Relaxed structures from a DFT study of CH3CH2C adsorbed on Ir(111)

They can include metastable forms and reference structures, such as a clean host or a free molecule. Learned potentials proposed many of the starting structures, and made any amorphous part.

A slab (C3H5Ir96), relaxed in rev-vdW-DF2 with the first 64 atoms held:
104
Lattice="10.9144 0 0 -5.4572 9.4522 0 0 0 30" pbc="T T F"
Ir 1.364 0.788 6
Ir 4.093 0.788 6
Ir 6.822 0.788 6
Ir 9.55 0.788 6
Ir 0 3.151 6
Ir 2.729 3.151 6
Ir 5.457 3.151 6
Ir 8.186 3.151 6
Ir -1.364 5.514 6
Ir 1.364 5.514 6
Ir 4.093 5.514 6
Ir 6.822 5.514 6
Ir -2.729 7.877 6
Ir 0 7.877 6
Ir 2.729 7.877 6
Ir 5.457 7.877 6
Ir 0 0 8.228
Ir 2.729 0 8.228
Ir 5.457 0 8.228
Ir 8.186 0 8.228
Ir -1.364 2.363 8.228
Ir 1.364 2.363 8.228
Ir 4.093 2.363 8.228
Ir 6.822 2.363 8.228
Ir -2.729 4.726 8.228
Ir 0 4.726 8.228
Ir 2.729 4.726 8.228
Ir 5.457 4.726 8.228
Ir -4.093 7.089 8.228
Ir -1.364 7.089 8.228
Ir 1.364 7.089 8.228
Ir 4.093 7.089 8.228
Ir 0 1.575 10.456
Ir 2.729 1.575 10.456
Ir 5.457 1.575 10.456
Ir 8.186 1.575 10.456
Ir -1.364 3.938 10.456
Ir 1.364 3.938 10.456
Ir 4.093 3.938 10.456
Ir 6.822 3.938 10.456
Ir -2.729 6.301 10.456
Ir 0 6.301 10.456
Ir 2.729 6.301 10.456
Ir 5.457 6.301 10.456
Ir -4.093 8.665 10.456
Ir -1.364 8.665 10.456
Ir 1.364 8.665 10.456
Ir 4.093 8.665 10.456
Ir 1.364 0.788 12.684
Ir 4.093 0.788 12.684
Ir 6.822 0.788 12.684
Ir 9.55 0.788 12.684
Ir 0 3.151 12.684
Ir 2.729 3.151 12.684
Ir 5.457 3.151 12.684
Ir 8.186 3.151 12.684
Ir -1.364 5.514 12.684
Ir 1.364 5.514 12.684
Ir 4.093 5.514 12.684
Ir 6.822 5.514 12.684
Ir -2.729 7.877 12.684
Ir 0 7.877 12.684
Ir 2.729 7.877 12.684
Ir 5.457 7.877 12.684
Ir 0.011 0.004 14.9
Ir 4.097 2.345 14.909
Ir -1.361 2.362 14.899
Ir 1.366 2.351 14.9
Ir 6.823 2.36 14.897
Ir -2.725 4.726 14.897
Ir 0.006 4.726 14.908
Ir 2.734 4.719 14.898
Ir 5.458 4.726 14.902
Ir -4.076 7.094 14.909
Ir -1.366 7.094 14.9
Ir 1.368 7.087 14.897
Ir 4.101 7.088 14.898
Ir 2.731 9.448 14.908
Ir -2.727 9.451 14.885
Ir -0.005 9.451 14.9
Ir -0.028 1.591 17.08
Ir 5.507 1.586 17.08
Ir 8.197 1.569 17.084
Ir -1.354 3.932 17.084
Ir 1.386 3.929 17.084
Ir 4.101 3.931 17.086
Ir 6.831 3.933 17.083
Ir -2.713 6.254 17.081
Ir 0.015 6.297 17.087
Ir 2.743 6.293 17.081
Ir 5.468 6.298 17.086
Ir 1.375 8.654 17.087
Ir 4.112 8.65 17.084
Ir 2.736 1.611 17.163
Ir -4.119 8.64 17.166
Ir -1.304 8.629 17.165
C -2.703 9.439 18.388
C -2.715 9.431 19.886
H 4.884 0.24 20.216
H 1.794 0.44 20.218
H 3.956 1.76 20.222
H -2.743 8.376 20.216
C 3.934 0.703 20.523
H 3.86 0.654 21.619

A slab (C3H5Ir96), relaxed in rev-vdW-DF2 with the first 64 atoms held:
104
Lattice="10.9144 0 0 -5.4572 9.4522 0 0 0 30" pbc="T T F"
Ir 1.364 0.788 6
Ir 4.093 0.788 6
Ir 6.822 0.788 6
Ir 9.55 0.788 6
Ir 0 3.151 6
Ir 2.729 3.151 6
Ir 5.457 3.151 6
Ir 8.186 3.151 6
Ir -1.364 5.514 6
Ir 1.364 5.514 6
Ir 4.093 5.514 6
Ir 6.822 5.514 6
Ir -2.729 7.877 6
Ir 0 7.877 6
Ir 2.729 7.877 6
Ir 5.457 7.877 6
Ir 0 0 8.228
Ir 2.729 0 8.228
Ir 5.457 0 8.228
Ir 8.186 0 8.228
Ir -1.364 2.363 8.228
Ir 1.364 2.363 8.228
Ir 4.093 2.363 8.228
Ir 6.822 2.363 8.228
Ir -2.729 4.726 8.228
Ir 0 4.726 8.228
Ir 2.729 4.726 8.228
Ir 5.457 4.726 8.228
Ir -4.093 7.089 8.228
Ir -1.364 7.089 8.228
Ir 1.364 7.089 8.228
Ir 4.093 7.089 8.228
Ir 0 1.575 10.456
Ir 2.729 1.575 10.456
Ir 5.457 1.575 10.456
Ir 8.186 1.575 10.456
Ir -1.364 3.938 10.456
Ir 1.364 3.938 10.456
Ir 4.093 3.938 10.456
Ir 6.822 3.938 10.456
Ir -2.729 6.301 10.456
Ir 0 6.301 10.456
Ir 2.729 6.301 10.456
Ir 5.457 6.301 10.456
Ir -4.093 8.665 10.456
Ir -1.364 8.665 10.456
Ir 1.364 8.665 10.456
Ir 4.093 8.665 10.456
Ir 1.364 0.788 12.684
Ir 4.093 0.788 12.684
Ir 6.822 0.788 12.684
Ir 9.55 0.788 12.684
Ir 0 3.151 12.684
Ir 2.729 3.151 12.684
Ir 5.457 3.151 12.684
Ir 8.186 3.151 12.684
Ir -1.364 5.514 12.684
Ir 1.364 5.514 12.684
Ir 4.093 5.514 12.684
Ir 6.822 5.514 12.684
Ir -2.729 7.877 12.684
Ir 0 7.877 12.684
Ir 2.729 7.877 12.684
Ir 5.457 7.877 12.684
Ir -1.359 2.356 14.898
Ir 1.365 2.362 14.902
Ir 4.096 2.364 14.897
Ir 6.827 2.363 14.908
Ir -2.724 4.724 14.897
Ir 0.009 4.725 14.898
Ir 2.747 4.731 14.909
Ir 5.456 4.731 14.899
Ir -1.361 7.084 14.908
Ir 1.376 7.093 14.9
Ir 4.095 7.088 14.885
Ir 6.817 7.088 14.9
Ir -2.727 9.449 14.896
Ir 2.731 9.44 14.9
Ir 5.462 9.435 14.909
Ir 0.003 9.45 14.899
Ir 0.009 1.567 17.086
Ir 2.738 1.569 17.082
Ir 5.469 1.568 17.084
Ir 8.208 1.566 17.084
Ir -1.349 3.93 17.081
Ir 1.376 3.935 17.086
Ir 4.109 3.89 17.079
Ir 6.837 3.934 17.087
Ir -2.717 6.291 17.087
Ir 0.019 6.287 17.084
Ir -4.044 8.674 17.081
Ir -1.353 8.658 17.084
Ir 1.337 8.68 17.08
Ir 2.702 6.277 17.163
Ir 5.52 6.266 17.163
Ir 4.101 8.698 17.166
C 4.121 7.071 18.387
C 4.128 7.082 19.885
H 3.278 5.098 20.209
H 5.058 5.134 20.208
H 3.233 7.635 20.224
H 5.007 7.666 20.213
C 4.157 5.683 20.516
H 4.155 5.766 21.612

A slab (C3H5Ir96), relaxed in rev-vdW-DF2 with the first 64 atoms held:
104
Lattice="10.9144 0 0 -5.4572 9.4522 0 0 0 30" pbc="T T F"
Ir 1.364 0.788 6
Ir 4.093 0.788 6
Ir 6.822 0.788 6
Ir 9.55 0.788 6
Ir 0 3.151 6
Ir 2.729 3.151 6
Ir 5.457 3.151 6
Ir 8.186 3.151 6
Ir -1.364 5.514 6
Ir 1.364 5.514 6
Ir 4.093 5.514 6
Ir 6.822 5.514 6
Ir -2.729 7.877 6
Ir 0 7.877 6
Ir 2.729 7.877 6
Ir 5.457 7.877 6
Ir 0 0 8.228
Ir 2.729 0 8.228
Ir 5.457 0 8.228
Ir 8.186 0 8.228
Ir -1.364 2.363 8.228
Ir 1.364 2.363 8.228
Ir 4.093 2.363 8.228
Ir 6.822 2.363 8.228
Ir -2.729 4.726 8.228
Ir 0 4.726 8.228
Ir 2.729 4.726 8.228
Ir 5.457 4.726 8.228
Ir -4.093 7.089 8.228
Ir -1.364 7.089 8.228
Ir 1.364 7.089 8.228
Ir 4.093 7.089 8.228
Ir 0 1.575 10.456
Ir 2.729 1.575 10.456
Ir 5.457 1.575 10.456
Ir 8.186 1.575 10.456
Ir -1.364 3.938 10.456
Ir 1.364 3.938 10.456
Ir 4.093 3.938 10.456
Ir 6.822 3.938 10.456
Ir -2.729 6.301 10.456
Ir 0 6.301 10.456
Ir 2.729 6.301 10.456
Ir 5.457 6.301 10.456
Ir -4.093 8.665 10.456
Ir -1.364 8.665 10.456
Ir 1.364 8.665 10.456
Ir 4.093 8.665 10.456
Ir 1.364 0.788 12.684
Ir 4.093 0.788 12.684
Ir 6.822 0.788 12.684
Ir 9.55 0.788 12.684
Ir 0 3.151 12.684
Ir 2.729 3.151 12.684
Ir 5.457 3.151 12.684
Ir 8.186 3.151 12.684
Ir -1.364 5.514 12.684
Ir 1.364 5.514 12.684
Ir 4.093 5.514 12.684
Ir 6.822 5.514 12.684
Ir -2.729 7.877 12.684
Ir 0 7.877 12.684
Ir 2.729 7.877 12.684
Ir 5.457 7.877 12.684
Ir 1.368 2.361 14.893
Ir 4.104 2.364 14.904
Ir 6.826 2.358 14.881
Ir 9.548 2.362 14.903
Ir 0 4.728 14.903
Ir 2.738 4.728 14.903
Ir 5.47 4.729 14.91
Ir 8.184 4.727 14.91
Ir -1.357 7.088 14.881
Ir 1.367 7.088 14.906
Ir 4.087 7.092 14.88
Ir 6.825 7.077 14.909
Ir -2.724 9.442 14.904
Ir 0.005 9.45 14.906
Ir 5.461 9.443 14.903
Ir 2.73 9.45 14.906
Ir 0.011 1.566 17.08
Ir 2.749 1.564 17.083
Ir 5.479 1.581 17.08
Ir 8.188 1.58 17.079
Ir -1.311 3.908 17.092
Ir 1.378 3.933 17.08
Ir 4.065 3.914 17.087
Ir -0.003 6.298 17.079
Ir 2.754 6.297 17.079
Ir -1.358 8.643 17.08
Ir 4.11 8.645 17.078
Ir -4.086 8.701 17.086
Ir 1.373 8.659 17.085
Ir 6.84 3.921 17.19
Ir -2.703 6.295 17.186
Ir 5.455 6.302 17.192
C 6.827 5.511 18.461
C 6.829 5.512 19.956
H -3.203 7.486 20.244
H 5.931 7.478 20.248
H 5.944 4.945 20.297
H 7.717 4.951 20.296
C 6.825 6.92 20.565
H 6.827 6.857 21.662
